Relaxed structures: P63/mmc BN(0001) on Fddd Sc2S3(001)

15 cells of BN(0001) on 2 of Sc2S3(001), with [5-4-10] along [110]; the film is strained by −2.0% and −3.8% in the plane and −1.7% along its normal. The learned potential PET-MAD placed the film on the substrate, for up to three pairs of terminations. DFT then relaxed up to 6 Å on each side of the interface, with the rest of the substrate held and the rest of the film rigid, and the same atoms of each slab alone.

The interface (90 B, 90 N, 48 S and 32 Sc atoms), relaxed in r2SCAN+rVV10:
260
Lattice="6.3706 0 0 -2.1913 12.0362 0 0 0 53.76" pbc="T T F"
S 2.259 1.589 6.976
S -0.171 4.431 6.972
S 4.348 7.607 6.976
S 1.919 10.449 6.972
Sc 4.229 3.014 7.236
Sc -0.052 9.032 7.236
Sc 3.185 0.003 8.748
Sc 1.042 3.011 8.712
Sc -1.096 6.021 8.748
Sc 3.132 9.029 8.712
S 5.282 1.504 8.841
S 3.172 4.516 8.842
S 1.001 7.522 8.841
S -1.109 10.534 8.842
S 2.132 1.573 10.576
S -0.041 4.447 10.577
S 4.221 7.591 10.576
S 2.049 10.466 10.577
Sc 4.229 3.01 10.692
Sc -0.052 9.028 10.692
S 5.3 1.571 12.512
Sc 1.045 3.009 12.454
S 3.16 4.447 12.512
S 1.019 7.589 12.512
Sc 3.134 9.027 12.454
S -1.121 10.465 12.512
Sc 0 0 14.246
Sc 2.09 6.018 14.246
S 2.082 1.552 14.299
S 0.008 4.467 14.299
S 4.171 7.57 14.299
S 2.098 10.485 14.299
Sc 4.23 3.009 14.352
Sc -0.051 9.027 14.352
S 5.363 1.483 16.085
Sc 1.045 3.009 16.144
S 3.097 4.536 16.085
S 1.082 7.501 16.085
Sc 3.134 9.027 16.144
S -1.184 10.554 16.085
Sc 0 0 17.967
S 2.052 1.526 18.025
S 0.037 4.492 18.025
Sc 2.09 6.018 17.967
S 4.142 7.545 18.025
S 2.127 10.51 18.025
Sc 3.185 0 19.759
S 5.334 1.457 19.812
S 3.126 4.561 19.812
Sc -1.096 6.018 19.759
S 1.053 7.476 19.812
S -1.154 10.579 19.812
Sc 1.045 3.009 19.865
Sc 3.134 9.027 19.865
S 2.115 1.438 21.599
S -0.025 4.58 21.599
S 4.205 7.456 21.599
S 2.064 10.598 21.599
Sc 0 0 21.657
Sc 2.09 6.018 21.657
Sc 5.272 6.014 23.443
Sc 0.99 12.025 23.419
S 5.293 1.422 23.538
S 3.179 4.572 23.513
S 0.996 7.455 23.524
S -1.115 10.591 23.54
S 2.135 1.481 25.284
Sc 4.239 2.999 25.333
S -0.056 4.519 25.327
S 4.233 7.488 25.346
S 2.039 10.528 25.285
Sc 2.087 6.009 25.37
Sc -0.066 9.009 25.359
Sc 4.179 12.021 25.408
Sc 0.994 12.024 26.9
Sc 5.274 5.988 27.018
S 5.161 1.413 27.14
S 3.258 4.544 27.055
S 0.909 7.45 27.084
S -0.984 10.602 27.161
N 5.237 5.927 29.592
B 4.774 4.575 29.922
N 1.137 5.108 29.939
B 0.247 6.199 29.904
B 4.338 7.013 29.92
N 5.673 3.497 30.041
B 2.511 5.386 30.032
N 2.973 6.726 30.023
B 0.681 3.769 30.057
N 3.423 4.328 30.203
N 4.803 8.327 30.164
N 1.579 2.713 30.306
B 2.955 2.994 30.345
N 0.687 7.494 30.278
B 2.066 7.782 30.258
B -0.198 8.587 30.345
B 5.22 2.184 30.371
B 3.904 9.389 30.427
B 1.117 1.385 30.512
N 3.849 1.919 30.516
N 2.529 9.107 30.453
N 2.014 0.302 30.643
B 3.39 0.583 30.639
N 6.116 1.115 30.581
N 0.257 9.905 30.608
B 1.632 10.182 30.607
B -0.639 10.992 30.644
N 4.359 10.715 30.656
N 2.09 11.527 30.671
B 3.468 11.807 30.656
B 3.385 4.312 33.44
N 4.758 4.585 33.395
B 1.116 5.117 33.403
N 2.489 5.392 33.361
B 5.218 5.922 33.395
N 0.219 6.198 33.404
B 2.948 6.727 33.447
N 4.321 7.004 33.443
B 5.654 3.512 33.543
N 0.656 3.782 33.493
N 2.924 2.986 33.611
B 0.68 7.526 33.559
N 2.052 7.8 33.593
N 5.193 2.19 33.746
B 1.552 2.712 33.651
B 4.781 8.326 33.652
N -0.217 8.596 33.713
N 1.092 1.387 33.834
B 3.821 1.915 33.763
B 2.511 9.126 33.768
N 3.884 9.397 33.808
B 1.989 0.308 33.901
N 3.361 0.584 33.899
B 6.09 1.113 33.852
B 0.241 9.927 33.854
N 1.614 10.2 33.89
B 4.34 10.732 33.902
N -0.658 11.005 33.926
B 2.069 11.539 33.923
N 3.441 11.813 33.933
N 1.988 0.29 37.006
B 3.359 0.564 37.006
N 6.089 1.093 37.006
B 1.089 1.367 37.006
N 3.819 1.895 37.006
B 5.19 2.169 37.006
N 1.549 2.698 37.006
B 2.92 2.971 37.006
N 5.651 3.5 37.006
B 0.651 3.774 37.006
N 3.381 4.303 37.006
B 4.752 4.576 37.006
N 1.111 5.105 37.006
B 2.482 5.379 37.006
N 5.212 5.907 37.006
B 0.213 6.181 37.006
N 2.943 6.71 37.006
B 4.314 6.983 37.006
N 0.673 7.512 37.006
B 2.044 7.786 37.006
N 4.774 8.315 37.006
B -0.226 8.588 37.006
N 2.504 9.117 37.006
B 3.875 9.391 37.006
N 0.235 9.919 37.006
B 1.606 10.193 37.006
N 4.336 10.722 37.006
B -0.664 10.995 37.006
N 2.066 11.524 37.006
B 3.437 11.798 37.006
B 1.99 0.293 40.188
N 3.361 0.566 40.189
B 6.091 1.095 40.188
N 1.091 1.369 40.189
B 3.821 1.898 40.188
N 5.192 2.171 40.189
B 1.552 2.7 40.188
N 2.922 2.974 40.189
B 5.652 3.502 40.188
N 0.653 3.776 40.189
B 3.383 4.305 40.188
N 4.754 4.578 40.189
B 1.113 5.107 40.188
N 2.484 5.381 40.189
B 5.214 5.91 40.188
N 0.215 6.183 40.189
B 2.945 6.712 40.188
N 4.316 6.986 40.189
B 0.675 7.515 40.188
N 2.046 7.788 40.189
B 4.776 8.317 40.188
N -0.224 8.59 40.189
B 2.506 9.119 40.188
N 3.877 9.393 40.189
B 0.237 9.922 40.188
N 1.608 10.195 40.189
B 4.338 10.724 40.188
N -0.662 10.998 40.189
B 2.068 11.527 40.188
N 3.439 11.8 40.189
N 1.993 0.262 43.453
B 3.364 0.535 43.452
N 6.094 1.064 43.453
B 1.094 1.338 43.452
N 3.824 1.867 43.453
B 5.195 2.14 43.452
N 1.554 2.669 43.453
B 2.926 2.942 43.452
N 5.655 3.472 43.453
B 0.656 3.745 43.452
N 3.386 4.274 43.453
B 4.757 4.547 43.452
N 1.116 5.076 43.453
B 2.487 5.35 43.452
N 5.217 5.879 43.453
B 0.218 6.152 43.452
N 2.948 6.681 43.453
B 4.319 6.955 43.452
N 0.678 7.484 43.453
B 2.049 7.757 43.452
N 4.779 8.286 43.453
B -0.22 8.559 43.452
N 2.509 9.088 43.453
B 3.881 9.362 43.452
N 0.24 9.891 43.453
B 1.611 10.164 43.452
N 4.341 10.693 43.453
B -0.659 10.967 43.452
N 2.071 11.496 43.453
B 3.442 11.769 43.452
B 2.012 0.301 46.736
N 3.383 0.574 46.732
B 6.113 1.103 46.736
N 1.114 1.376 46.732
B 3.844 1.906 46.736
N 5.215 2.179 46.732
B 1.574 2.708 46.736
N 2.945 2.981 46.732
B 5.675 3.51 46.736
N 0.675 3.784 46.732
B 3.405 4.313 46.736
N 4.776 4.586 46.732
B 1.136 5.115 46.736
N 2.507 5.388 46.732
B 5.237 5.918 46.736
N 0.237 6.191 46.732
B 2.967 6.72 46.736
N 4.338 6.993 46.732
B 0.697 7.522 46.736
N 2.068 7.796 46.732
B 4.798 8.325 46.736
N -0.201 8.598 46.732
B 2.529 9.127 46.736
N 3.9 9.4 46.732
B 0.259 9.93 46.736
N 1.63 10.203 46.732
B 4.36 10.732 46.736
N -0.639 11.005 46.732
B 2.091 11.534 46.736
N 3.462 11.808 46.732

The strained slab of P63/mmc BN(0001) alone (90 B and 90 N atoms), relaxed in r2SCAN+rVV10:
180
Lattice="6.3706 0 0 -2.1913 12.0362 0 0 0 30.24" pbc="T T F"
N 1.065 5.005 6.645
N 5.166 5.821 6.643
N 3.335 4.193 6.723
B 4.71 4.474 6.719
B 2.44 5.285 6.669
B 0.171 6.098 6.692
N 2.896 6.633 6.717
B 0.609 3.67 6.835
B 4.271 6.904 6.787
N 5.605 3.392 6.867
N 0.627 7.436 6.856
B 2.002 7.704 6.936
B 2.878 2.873 6.997
N 4.728 8.228 7.04
N 1.503 2.599 7.052
B -0.268 8.498 7.115
N 3.773 1.811 7.249
B 5.149 2.081 7.181
N 2.459 9.017 7.239
B 3.834 9.291 7.294
N 6.043 1.016 7.424
B 1.048 1.286 7.352
N 0.19 9.811 7.415
B 1.565 10.09 7.442
N 1.942 0.209 7.541
B 3.317 0.483 7.482
N 4.291 10.617 7.538
B -0.705 10.897 7.533
B 3.396 11.71 7.547
N 2.021 11.432 7.582
N 4.766 4.585 10.136
B 1.123 5.12 10.139
N 2.496 5.396 10.101
N 0.227 6.207 10.147
N 0.665 3.783 10.242
B 3.393 4.314 10.194
B 5.224 5.928 10.157
B 2.954 6.731 10.242
B 5.662 3.512 10.303
N 4.328 7.008 10.265
B 1.561 2.715 10.443
N 2.934 2.988 10.392
B 0.684 7.53 10.371
N 2.057 7.801 10.421
N 5.203 2.194 10.548
B 4.784 8.326 10.516
B 3.83 1.919 10.583
N -0.213 8.595 10.578
B 2.515 9.124 10.647
B 6.1 1.119 10.699
N 1.103 1.396 10.681
N 3.888 9.395 10.705
B 0.246 9.926 10.746
B 1.999 0.314 10.778
N 3.372 0.591 10.771
N 1.619 10.2 10.787
B 4.347 10.733 10.802
N -0.65 11.009 10.824
B 2.077 11.542 10.812
N 3.451 11.819 10.818
N 1.999 0.305 13.898
B 3.37 0.579 13.898
N 6.1 1.107 13.898
B 1.1 1.381 13.898
N 3.83 1.91 13.898
B 5.201 2.183 13.898
N 1.561 2.712 13.898
B 2.932 2.986 13.898
N 5.662 3.515 13.898
B 0.662 3.788 13.898
N 3.392 4.317 13.898
B 4.763 4.591 13.898
N 1.122 5.119 13.898
B 2.493 5.393 13.898
N 5.223 5.922 13.898
B 0.224 6.195 13.898
N 2.954 6.724 13.898
B 4.325 6.998 13.898
N 0.684 7.527 13.898
B 2.055 7.8 13.898
N 4.785 8.329 13.898
B -0.215 8.603 13.898
N 2.516 9.131 13.898
B 3.886 9.405 13.898
N 0.246 9.934 13.898
B 1.617 10.207 13.898
N 4.347 10.736 13.898
B -0.653 11.01 13.898
N 2.077 11.539 13.898
B 3.448 11.812 13.898
B 2.001 0.307 17.08
N 3.372 0.581 17.081
B 6.102 1.11 17.08
N 1.102 1.383 17.081
B 3.832 1.912 17.08
N 5.203 2.186 17.081
B 1.563 2.715 17.08
N 2.934 2.988 17.081
B 5.664 3.517 17.08
N 0.664 3.79 17.081
B 3.394 4.319 17.08
N 4.765 4.593 17.081
B 1.124 5.122 17.08
N 2.495 5.395 17.081
B 5.225 5.924 17.08
N 0.226 6.197 17.081
B 2.956 6.727 17.08
N 4.327 7 17.081
B 0.686 7.529 17.08
N 2.057 7.802 17.081
B 4.787 8.331 17.08
N -0.212 8.605 17.081
B 2.517 9.134 17.08
N 3.888 9.407 17.081
B 0.248 9.936 17.08
N 1.619 10.21 17.081
B 4.349 10.739 17.08
N -0.651 11.012 17.081
B 2.079 11.541 17.08
N 3.45 11.814 17.081
N 2.004 0.276 20.345
B 3.375 0.55 20.344
N 6.105 1.079 20.345
B 1.105 1.352 20.344
N 3.835 1.881 20.345
B 5.206 2.154 20.344
N 1.566 2.684 20.345
B 2.937 2.957 20.344
N 5.667 3.486 20.345
B 0.667 3.759 20.344
N 3.397 4.288 20.345
B 4.768 4.562 20.344
N 1.127 5.091 20.345
B 2.499 5.364 20.344
N 5.228 5.893 20.345
B 0.229 6.167 20.344
N 2.959 6.696 20.345
B 4.33 6.969 20.344
N 0.689 7.498 20.345
B 2.06 7.771 20.344
N 4.79 8.3 20.345
B -0.209 8.574 20.344
N 2.52 9.103 20.345
B 3.892 9.376 20.344
N 0.251 9.905 20.345
B 1.622 10.179 20.344
N 4.352 10.708 20.345
B -0.648 10.981 20.344
N 2.082 11.51 20.345
B 3.453 11.783 20.344
B 2.023 0.315 23.628
N 3.394 0.588 23.624
B 6.124 1.117 23.628
N 1.125 1.391 23.624
B 3.855 1.92 23.628
N 5.226 2.193 23.624
B 1.585 2.722 23.628
N 2.956 2.995 23.624
B 5.686 3.525 23.628
N 0.687 3.798 23.624
B 3.416 4.327 23.628
N 4.787 4.6 23.624
B 1.147 5.13 23.628
N 2.518 5.403 23.624
B 5.248 5.932 23.628
N 0.248 6.205 23.624
B 2.978 6.734 23.628
N 4.349 7.008 23.624
B 0.709 7.537 23.628
N 2.08 7.81 23.624
B 4.809 8.339 23.628
N -0.19 8.612 23.624
B 2.54 9.142 23.628
N 3.911 9.415 23.624
B 0.27 9.944 23.628
N 1.641 10.217 23.624
B 4.371 10.746 23.628
N -0.628 11.02 23.624
B 2.102 11.549 23.628
N 3.473 11.822 23.624
